Relaxed structures: Pm-3m SrTiO3(100) on F-43m ScPtSb(100)

5 cells of SrTiO3(100) on 4 of ScPtSb(100), with [02-1] along [01-1]; the film is strained by +2.7% and +2.7% in the plane and −1.3% along its normal. The learned potential PET-MAD placed the film on the substrate, for up to three pairs of terminations. DFT then relaxed up to 6 Å on each side of the interface, with the rest of the substrate held and the rest of the film rigid, and the same atoms of each slab alone.

The interface (75 O, 28 Pt, 28 Sb, 28 Sc, 25 Sr and 25 Ti atoms), relaxed in r2SCAN+rVV10:
209
Lattice="0 8.9639 0 -8.9639 0 0 0 0 53.76" pbc="T T F"
Pt -2.237 4.48 6.745
Pt -6.719 8.962 6.745
Sb -2.239 2.065 7.742
Sb -6.719 2.415 7.737
Sb -6.721 6.547 7.742
Sb -2.237 6.897 7.737
Sc -4.448 0.001 7.925
Sc -0.029 0.002 7.923
Sc -8.93 4.483 7.925
Sc -4.511 4.484 7.923
Pt -8.961 2.242 9.444
Pt -4.48 2.243 9.444
Pt -8.962 6.724 9.444
Pt -4.479 6.724 9.444
Sb -8.958 0.001 11.026
Sb -4.483 0.001 11.026
Sc -6.719 2.247 11.004
Sc -2.237 2.239 11.003
Sb -4.476 4.483 11.026
Sb -0.001 4.483 11.026
Sc -6.719 6.721 11.003
Sc -2.237 6.729 11.004
Pt -6.723 0 12.591
Pt -2.241 0 12.591
Pt -6.723 4.482 12.591
Pt -2.241 4.482 12.591
Sc -4.482 0 14.176
Sc 0 0 14.176
Sb -6.723 2.241 14.176
Sb -2.241 2.241 14.176
Sc -4.482 4.482 14.176
Sc 0 4.482 14.176
Sb -6.723 6.723 14.176
Sb -2.241 6.723 14.176
Pt -4.482 2.241 15.76
Pt 0 2.241 15.76
Pt -4.482 6.723 15.76
Pt 0 6.723 15.76
Sb -4.482 0 17.345
Sb 0 0 17.345
Sc -6.723 2.241 17.345
Sc -2.241 2.241 17.345
Sb -4.482 4.482 17.345
Sb 0 4.482 17.345
Sc -6.723 6.723 17.345
Sc -2.241 6.723 17.345
Pt -6.723 0 18.929
Pt -2.241 0 18.929
Pt -6.723 4.482 18.929
Pt -2.241 4.482 18.929
Sc -4.482 0 20.514
Sc 0 0 20.514
Sb -6.723 2.241 20.514
Sb -2.241 2.241 20.514
Sc -4.482 4.482 20.514
Sc 0 4.482 20.514
Sb -6.723 6.723 20.514
Sb -2.241 6.723 20.514
Pt -4.482 2.241 22.099
Pt 0 2.241 22.099
Pt -4.482 6.723 22.099
Pt 0 6.723 22.099
Sc -2.232 2.21 23.643
Sb -4.476 0.004 23.706
Sc -6.733 2.283 23.664
Sb -4.493 4.483 23.72
Sb -0.007 4.489 23.709
Sc -6.722 6.742 23.67
Sc -2.243 6.702 23.66
Sb -8.952 8.961 23.704
Pt -6.715 0.04 25.224
Pt -2.248 4.451 25.222
Pt -6.755 4.53 25.29
Pt -2.218 8.916 25.256
Sb -6.769 2.223 26.747
Sb -2.208 2.253 26.679
Sb -2.2 6.608 26.748
Sb -6.748 6.856 26.762
Sc -4.306 0.197 27.016
Sc -4.675 4.266 27.08
Sc -0.136 8.759 27.143
Sc -8.828 4.669 27.163
Pt -4.471 6.742 28.006
Pt -0.097 2.21 28.203
O -3.722 0.393 29.147
O -5.11 4.12 29.148
O -8.252 5.081 29.113
O -0.666 8.448 29.165
Ti -2.183 1.374 29.613
Ti -6.843 2.958 29.712
Ti -0.021 6.703 29.674
O -2.707 3.09 29.947
Ti -3.464 4.963 29.903
Ti -5.449 8.424 29.93
O -6.127 1.327 29.962
O -1.798 5.804 29.952
O -7.077 7.653 30.01
O -8.574 2.455 30.195
O -4.43 6.712 30.167
O -1.863 1.023 31.441
Sr -8.192 0.42 31.546
O -6.701 3.457 31.577
Sr -0.835 4.037 31.612
O -8.918 6.712 31.56
O -3.71 4.785 31.701
Sr -6.245 5.871 31.705
Sr -2.656 7.572 31.724
O -5.029 8.649 31.717
Sr -4.431 2.25 31.792
O -8.806 2.262 33.385
O -6.178 1.361 33.549
O -2.528 3.08 33.492
Ti -7.134 3.167 33.544
O -1.698 5.836 33.531
O -7.047 7.644 33.498
Ti -1.805 1.323 33.577
O -7.97 4.945 33.552
Ti -3.619 4.955 33.617
O -4.391 6.696 33.57
Ti -0.006 6.715 33.571
O -0.776 8.502 33.556
Ti -5.404 8.557 33.592
O -3.449 0.467 33.662
O -5.245 4.013 33.728
Sr -7.98 0.453 35.479
O -1.706 1.35 35.479
Sr -4.395 2.246 35.479
O -7.084 3.143 35.479
Sr -0.809 4.039 35.479
O -3.498 4.935 35.479
Sr -6.188 5.832 35.479
O -8.877 6.728 35.479
Sr -2.602 7.625 35.479
O -5.291 8.521 35.479
O -3.498 0.453 37.405
O -6.188 1.35 37.405
Ti -1.706 1.35 37.405
O -8.877 2.246 37.405
Ti -7.084 3.143 37.405
O -2.602 3.143 37.405
O -5.291 4.039 37.405
O -7.98 4.935 37.405
Ti -3.498 4.935 37.405
O -1.706 5.832 37.405
Ti -8.877 6.728 37.405
O -4.395 6.728 37.405
O -7.084 7.625 37.405
Ti -5.291 8.521 37.405
O -0.809 8.521 37.405
Sr -7.98 0.453 39.331
O -1.706 1.35 39.331
Sr -4.395 2.246 39.331
O -7.084 3.143 39.331
Sr -0.809 4.039 39.331
O -3.498 4.935 39.331
Sr -6.188 5.832 39.331
O -8.877 6.728 39.331
Sr -2.602 7.625 39.331
O -5.291 8.521 39.331
O -3.498 0.453 41.257
O -6.188 1.35 41.257
Ti -1.706 1.35 41.257
O -8.877 2.246 41.257
Ti -7.084 3.143 41.257
O -2.602 3.143 41.257
O -5.291 4.039 41.257
O -7.98 4.935 41.257
Ti -3.498 4.935 41.257
O -1.706 5.832 41.257
Ti -8.877 6.728 41.257
O -4.395 6.728 41.257
O -7.084 7.625 41.257
Ti -5.291 8.521 41.257
O -0.809 8.521 41.257
Sr -7.968 0.497 43.101
Sr -4.382 2.29 43.101
Sr -0.796 4.082 43.101
Sr -6.175 5.875 43.101
Sr -2.589 7.668 43.101
O -1.717 1.316 43.161
O -7.095 3.109 43.161
O -3.509 4.902 43.161
O -8.888 6.694 43.161
O -5.302 8.487 43.161
O -3.524 0.459 45.094
O -6.173 1.339 45.094
Ti -1.673 1.462 45.145
O -8.902 2.252 45.094
O -2.587 3.131 45.094
Ti -7.052 3.255 45.145
O -5.317 4.045 45.094
O -7.966 4.924 45.094
Ti -3.466 5.047 45.145
O -1.731 5.837 45.094
O -4.38 6.717 45.094
Ti -8.845 6.84 45.145
O -7.109 7.63 45.094
O -0.795 8.51 45.094
Ti -5.259 8.633 45.145
Sr -7.943 0.573 46.766
Sr -4.357 2.365 46.766
Sr -0.772 4.158 46.766
Sr -6.15 5.951 46.766
Sr -2.565 7.744 46.766
O -1.731 1.28 47.007
O -7.109 3.073 47.007
O -3.523 4.865 47.007
O -8.902 6.658 47.007
O -5.316 8.451 47.007

The strained slab of Pm-3m SrTiO3(100) alone (75 O, 25 Sr and 25 Ti atoms), relaxed in r2SCAN+rVV10:
125
Lattice="0 8.9639 0 -8.9639 0 0 0 0 30.72" pbc="T T F"
O -3.42 0.471 6.735
O -6.13 1.306 6.734
O -8.799 2.264 6.734
O -2.545 3.099 6.734
O -5.213 4.057 6.735
O -7.923 4.891 6.734
O -1.628 5.849 6.734
O -4.337 6.684 6.734
O -7.006 7.642 6.735
O -0.752 8.477 6.734
Ti -1.857 1.41 6.805
Ti -7.235 3.202 6.805
Ti -3.65 4.995 6.805
Ti -0.064 6.788 6.805
Ti -5.442 8.581 6.805
Sr -8.081 0.496 8.499
Sr -4.495 2.289 8.499
Sr -0.91 4.082 8.499
Sr -6.288 5.875 8.499
Sr -2.702 7.667 8.499
O -1.652 1.341 8.62
O -7.03 3.134 8.62
O -3.445 4.927 8.62
O -8.823 6.72 8.62
O -5.237 8.513 8.62
O -3.46 0.469 10.548
O -6.161 1.332 10.548
O -8.839 2.262 10.548
O -2.575 3.124 10.548
O -5.253 4.055 10.548
O -7.954 4.917 10.548
O -1.667 5.847 10.548
O -4.368 6.71 10.548
O -7.046 7.64 10.548
O -0.783 8.503 10.548
Ti -1.85 1.407 10.559
Ti -7.229 3.2 10.559
Ti -3.643 4.992 10.559
Ti -0.058 6.785 10.559
Ti -5.436 8.578 10.559
Sr -7.991 0.467 12.463
O -1.716 1.363 12.463
Sr -4.405 2.259 12.463
O -7.094 3.156 12.463
Sr -0.82 4.052 12.463
O -3.509 4.949 12.463
Sr -6.198 5.845 12.463
O -8.887 6.741 12.463
Sr -2.612 7.638 12.463
O -5.302 8.534 12.463
O -3.509 0.467 14.389
O -6.198 1.363 14.389
Ti -1.716 1.363 14.389
O -8.887 2.259 14.389
Ti -7.094 3.156 14.389
O -2.612 3.156 14.389
O -5.302 4.052 14.389
O -7.991 4.949 14.389
Ti -3.509 4.949 14.389
O -1.716 5.845 14.389
Ti -8.887 6.741 14.389
O -4.405 6.741 14.389
O -7.094 7.638 14.389
Ti -5.302 8.534 14.389
O -0.82 8.534 14.389
Sr -7.991 0.467 16.315
O -1.716 1.363 16.315
Sr -4.405 2.259 16.315
O -7.094 3.156 16.315
Sr -0.82 4.052 16.315
O -3.509 4.949 16.315
Sr -6.198 5.845 16.315
O -8.887 6.741 16.315
Sr -2.612 7.638 16.315
O -5.302 8.534 16.315
O -3.509 0.467 18.241
O -6.198 1.363 18.241
Ti -1.716 1.363 18.241
O -8.887 2.259 18.241
Ti -7.094 3.156 18.241
O -2.612 3.156 18.241
O -5.302 4.052 18.241
O -7.991 4.949 18.241
Ti -3.509 4.949 18.241
O -1.716 5.845 18.241
Ti -8.887 6.741 18.241
O -4.405 6.741 18.241
O -7.094 7.638 18.241
Ti -5.302 8.534 18.241
O -0.82 8.534 18.241
Sr -7.978 0.51 20.085
O -1.727 1.329 20.145
Sr -4.392 2.303 20.085
O -7.106 3.122 20.145
Sr -0.807 4.096 20.085
O -3.52 4.915 20.145
Sr -6.185 5.888 20.085
O -8.898 6.707 20.145
Sr -2.6 7.681 20.085
O -5.313 8.5 20.145
O -3.534 0.472 22.078
O -6.183 1.352 22.078
Ti -1.684 1.475 22.129
O -8.912 2.265 22.078
O -2.598 3.145 22.078
Ti -7.062 3.268 22.129
O -5.327 4.058 22.078
O -7.976 4.938 22.078
Ti -3.477 5.061 22.129
O -1.741 5.851 22.078
O -4.391 6.73 22.078
Ti -8.855 6.853 22.129
O -7.12 7.643 22.078
O -0.805 8.523 22.078
Ti -5.269 8.646 22.129
Sr -7.953 0.586 23.75
Sr -4.368 2.379 23.75
Sr -0.782 4.171 23.75
Sr -6.161 5.964 23.75
Sr -2.575 7.757 23.75
O -1.741 1.293 23.991
O -7.119 3.086 23.991
O -3.534 4.879 23.991
O -8.912 6.671 23.991
O -5.327 8.464 23.991

The interface (75 O, 28 Pt, 28 Sb, 28 Sc, 25 Sr and 25 Ti atoms), relaxed in r2SCAN+rVV10:
209
Lattice="0 8.9639 0 -8.9639 0 0 0 0 56" pbc="T T F"
Pt -2.237 4.48 7.618
Pt -6.719 8.962 7.618
Sb -2.239 2.065 8.615
Sb -6.719 2.415 8.611
Sb -6.721 6.547 8.615
Sb -2.237 6.897 8.611
Sc -4.448 0.001 8.798
Sc -0.029 0.002 8.797
Sc -8.93 4.483 8.798
Sc -4.511 4.484 8.797
Pt -8.961 2.242 10.317
Pt -4.48 2.243 10.318
Pt -8.962 6.724 10.318
Pt -4.479 6.724 10.317
Sb -8.958 0.001 11.899
Sb -4.483 0.001 11.899
Sc -6.719 2.247 11.877
Sc -2.237 2.239 11.877
Sb -4.476 4.483 11.899
Sb -0.001 4.483 11.899
Sc -6.719 6.721 11.877
Sc -2.237 6.729 11.877
Pt -6.723 0 13.464
Pt -2.241 0 13.464
Pt -6.723 4.482 13.464
Pt -2.241 4.482 13.464
Sc -4.482 0 15.049
Sc 0 0 15.049
Sb -6.723 2.241 15.049
Sb -2.241 2.241 15.049
Sc -4.482 4.482 15.049
Sc 0 4.482 15.049
Sb -6.723 6.723 15.049
Sb -2.241 6.723 15.049
Pt -4.482 2.241 16.634
Pt 0 2.241 16.634
Pt -4.482 6.723 16.634
Pt 0 6.723 16.634
Sb -4.482 0 18.218
Sb 0 0 18.218
Sc -6.723 2.241 18.218
Sc -2.241 2.241 18.218
Sb -4.482 4.482 18.218
Sb 0 4.482 18.218
Sc -6.723 6.723 18.218
Sc -2.241 6.723 18.218
Pt -6.723 0 19.803
Pt -2.241 0 19.803
Pt -6.723 4.482 19.803
Pt -2.241 4.482 19.803
Sc -4.482 0 21.387
Sc 0 0 21.387
Sb -6.723 2.241 21.387
Sb -2.241 2.241 21.387
Sc -4.482 4.482 21.387
Sc 0 4.482 21.387
Sb -6.723 6.723 21.387
Sb -2.241 6.723 21.387
Pt -4.482 2.241 22.972
Pt 0 2.241 22.972
Pt -4.482 6.723 22.972
Pt 0 6.723 22.972
Sb -4.492 0.002 24.508
Sb -0.003 0.006 24.532
Sb -4.478 4.481 24.539
Sc -2.239 6.698 24.545
Sc -2.236 2.24 24.571
Sc -6.726 2.264 24.579
Sb -8.959 4.477 24.577
Sc -6.73 6.729 24.558
Pt -6.731 0.004 26.07
Pt -6.713 4.512 26.115
Pt -2.23 4.493 26.121
Pt -2.257 8.926 26.059
Sc -0.07 8.791 27.64
Sc -4.482 8.873 27.584
Sc -4.453 4.544 27.656
Sb -2.462 2.185 27.79
Sb -6.434 2.268 27.815
Sc -8.944 4.706 27.796
Sb -2.209 6.713 27.765
Sb -6.829 6.77 27.758
Pt -8.92 2.236 28.451
Pt -4.445 6.717 29.148
O -3.209 3.08 31.145
O -8.588 4.886 31.057
O -5.098 6.617 31.088
O -1.183 8.459 31.115
O -6.585 1.148 31.178
Sr -4.011 0.599 31.349
Sr -5.844 4.029 31.325
Sr -2.101 5.873 31.302
Sr -7.55 7.659 31.305
Sr -0.487 2.282 31.366
O -3.146 7.575 32.934
O -2.217 1.286 33.029
Ti -6.698 1.389 32.995
O -7.6 3.086 32.98
Ti -3.129 3.24 32.991
O -1.363 4.013 33.045
O -4.025 4.909 33.026
Ti -8.473 4.992 32.976
O -6.736 5.765 33.031
Ti -1.281 8.58 32.964
O -8.498 0.421 33.087
O -4.938 2.225 33.093
O -0.409 6.673 33.058
Ti -4.871 6.788 33.058
O -5.779 8.435 33.099
O -4.889 6.65 34.948
Sr -3.997 0.488 35.019
O -6.708 1.294 34.983
Sr -0.434 2.248 35.016
O -3.125 3.088 34.975
Sr -5.814 4.008 35.019
O -8.506 4.854 34.955
Sr -2.184 5.822 35.02
Sr -7.617 7.635 35.014
O -1.356 8.439 34.963
O -8.498 0.413 36.876
Ti -6.706 1.31 36.876
O -2.224 1.31 36.876
O -4.913 2.206 36.876
O -7.602 3.103 36.876
Ti -3.12 3.103 36.876
O -1.327 3.999 36.876
Ti -8.498 4.895 36.876
O -4.016 4.895 36.876
O -6.706 5.792 36.876
Ti -4.913 6.688 36.876
O -0.431 6.688 36.876
O -3.12 7.585 36.876
O -5.809 8.481 36.876
Ti -1.327 8.481 36.876
Sr -4.016 0.413 38.801
O -6.706 1.31 38.801
Sr -0.431 2.206 38.801
O -3.12 3.103 38.801
Sr -5.809 3.999 38.801
O -8.498 4.895 38.801
Sr -2.224 5.792 38.801
O -4.913 6.688 38.801
Sr -7.602 7.585 38.801
O -1.327 8.481 38.801
O -8.498 0.413 40.727
Ti -6.706 1.31 40.727
O -2.224 1.31 40.727
O -4.913 2.206 40.727
O -7.602 3.103 40.727
Ti -3.12 3.103 40.727
O -1.327 3.999 40.727
Ti -8.498 4.895 40.727
O -4.016 4.895 40.727
O -6.706 5.792 40.727
Ti -4.913 6.688 40.727
O -0.431 6.688 40.727
O -3.12 7.585 40.727
O -5.809 8.481 40.727
Ti -1.327 8.481 40.727
Sr -4.016 0.413 42.653
O -6.706 1.31 42.653
Sr -0.431 2.206 42.653
O -3.12 3.103 42.653
Sr -5.809 3.999 42.653
O -8.498 4.895 42.653
Sr -2.224 5.792 42.653
O -4.913 6.688 42.653
Sr -7.602 7.585 42.653
O -1.327 8.481 42.653
Ti -6.799 1.249 44.549
Ti -3.214 3.042 44.549
Ti -8.592 4.835 44.549
Ti -5.006 6.628 44.549
Ti -1.421 8.421 44.549
O -8.453 0.438 44.567
O -2.207 1.325 44.561
O -4.868 2.231 44.567
O -7.585 3.118 44.561
O -1.282 4.024 44.567
O -3.999 4.911 44.561
O -6.661 5.816 44.567
O -0.414 6.704 44.561
O -3.075 7.609 44.567
O -5.792 8.497 44.561
O -6.654 1.317 46.49
O -3.068 3.11 46.49
O -8.446 4.903 46.49
O -4.861 6.696 46.49
O -1.275 8.488 46.49
Sr -4.108 0.41 46.607
Sr -0.522 2.203 46.607
Sr -5.901 3.996 46.607
Sr -2.315 5.789 46.607
Sr -7.693 7.582 46.607
Ti -6.848 1.353 48.306
Ti -3.262 3.146 48.306
Ti -8.641 4.939 48.306
Ti -5.055 6.732 48.306
Ti -1.47 8.525 48.306
O -8.414 0.418 48.379
O -2.164 1.254 48.391
O -4.829 2.211 48.379
O -7.543 3.047 48.391
O -1.243 4.003 48.379
O -3.957 4.84 48.391
O -6.622 5.796 48.379
O -0.372 6.633 48.391
O -3.036 7.589 48.379
O -5.75 8.425 48.391

The strained slab of Pm-3m SrTiO3(100) alone (75 O, 25 Sr and 25 Ti atoms), relaxed in r2SCAN+rVV10:
125
Lattice="0 8.9639 0 -8.9639 0 0 0 0 30.72" pbc="T T F"
O -6.722 1.258 6.723
O -3.134 3.048 6.722
O -8.5 4.837 6.722
O -4.918 6.632 6.722
O -1.338 8.429 6.722
Sr -3.986 0.534 6.969
Sr -0.398 2.326 6.969
Sr -5.783 4.119 6.968
Sr -2.2 5.915 6.968
Sr -7.575 7.707 6.969
O -8.515 0.43 8.643
O -2.202 1.312 8.64
Ti -6.674 1.425 8.59
O -4.929 2.224 8.64
O -7.581 3.104 8.645
Ti -3.089 3.218 8.588
O -1.343 4.019 8.637
O -3.995 4.897 8.642
Ti -8.468 5.011 8.588
O -6.721 5.812 8.64
O -0.41 6.689 8.637
Ti -4.883 6.803 8.589
O -3.136 7.603 8.641
O -5.788 8.483 8.637
Ti -1.297 8.596 8.589
Sr -4.003 0.463 10.634
O -6.708 1.29 10.569
Sr -0.417 2.256 10.633
O -3.122 3.084 10.568
Sr -5.795 4.049 10.633
O -8.502 4.878 10.568
Sr -2.21 5.841 10.633
O -4.916 6.671 10.568
Sr -7.589 7.633 10.633
O -1.33 8.462 10.568
O -8.494 0.423 12.479
Ti -6.701 1.32 12.479
O -2.219 1.32 12.479
O -4.909 2.216 12.479
O -7.598 3.112 12.479
Ti -3.116 3.112 12.479
O -1.323 4.009 12.479
Ti -8.494 4.905 12.479
O -4.012 4.905 12.479
O -6.701 5.802 12.479
Ti -4.909 6.698 12.479
O -0.426 6.698 12.479
O -3.116 7.594 12.479
O -5.805 8.491 12.479
Ti -1.323 8.491 12.479
Sr -4.012 0.423 14.404
O -6.701 1.32 14.404
Sr -0.426 2.216 14.404
O -3.116 3.112 14.404
Sr -5.805 4.009 14.404
O -8.494 4.905 14.404
Sr -2.219 5.802 14.404
O -4.909 6.698 14.404
Sr -7.598 7.594 14.404
O -1.323 8.491 14.404
O -8.494 0.423 16.33
Ti -6.701 1.32 16.33
O -2.219 1.32 16.33
O -4.909 2.216 16.33
O -7.598 3.112 16.33
Ti -3.116 3.112 16.33
O -1.323 4.009 16.33
Ti -8.494 4.905 16.33
O -4.012 4.905 16.33
O -6.701 5.802 16.33
Ti -4.909 6.698 16.33
O -0.426 6.698 16.33
O -3.116 7.594 16.33
O -5.805 8.491 16.33
Ti -1.323 8.491 16.33
Sr -4.012 0.423 18.256
O -6.701 1.32 18.256
Sr -0.426 2.216 18.256
O -3.116 3.112 18.256
Sr -5.805 4.009 18.256
O -8.494 4.905 18.256
Sr -2.219 5.802 18.256
O -4.909 6.698 18.256
Sr -7.598 7.594 18.256
O -1.323 8.491 18.256
O -8.449 0.448 20.17
Ti -6.795 1.259 20.152
O -2.202 1.335 20.164
O -4.864 2.241 20.17
O -7.581 3.128 20.164
Ti -3.209 3.052 20.152
O -1.278 4.033 20.17
Ti -8.588 4.845 20.152
O -3.995 4.921 20.164
O -6.656 5.826 20.17
Ti -5.002 6.638 20.152
O -0.409 6.714 20.164
O -3.071 7.619 20.17
Ti -1.416 8.43 20.152
O -5.788 8.507 20.164
O -6.649 1.327 22.093
O -3.063 3.12 22.093
O -8.442 4.913 22.093
O -4.856 6.705 22.093
O -1.271 8.498 22.093
Sr -4.103 0.42 22.21
Sr -0.518 2.213 22.21
Sr -5.896 4.006 22.21
Sr -2.31 5.799 22.21
Sr -7.689 7.591 22.21
Ti -6.843 1.363 23.909
Ti -3.258 3.156 23.909
Ti -8.636 4.949 23.909
Ti -5.051 6.742 23.909
Ti -1.465 8.534 23.909
O -8.41 0.428 23.982
O -2.16 1.264 23.994
O -4.824 2.22 23.982
O -7.538 3.057 23.994
O -1.239 4.013 23.982
O -3.953 4.85 23.994
O -6.617 5.806 23.982
O -0.367 6.643 23.994
O -3.032 7.599 23.982
O -5.746 8.435 23.994
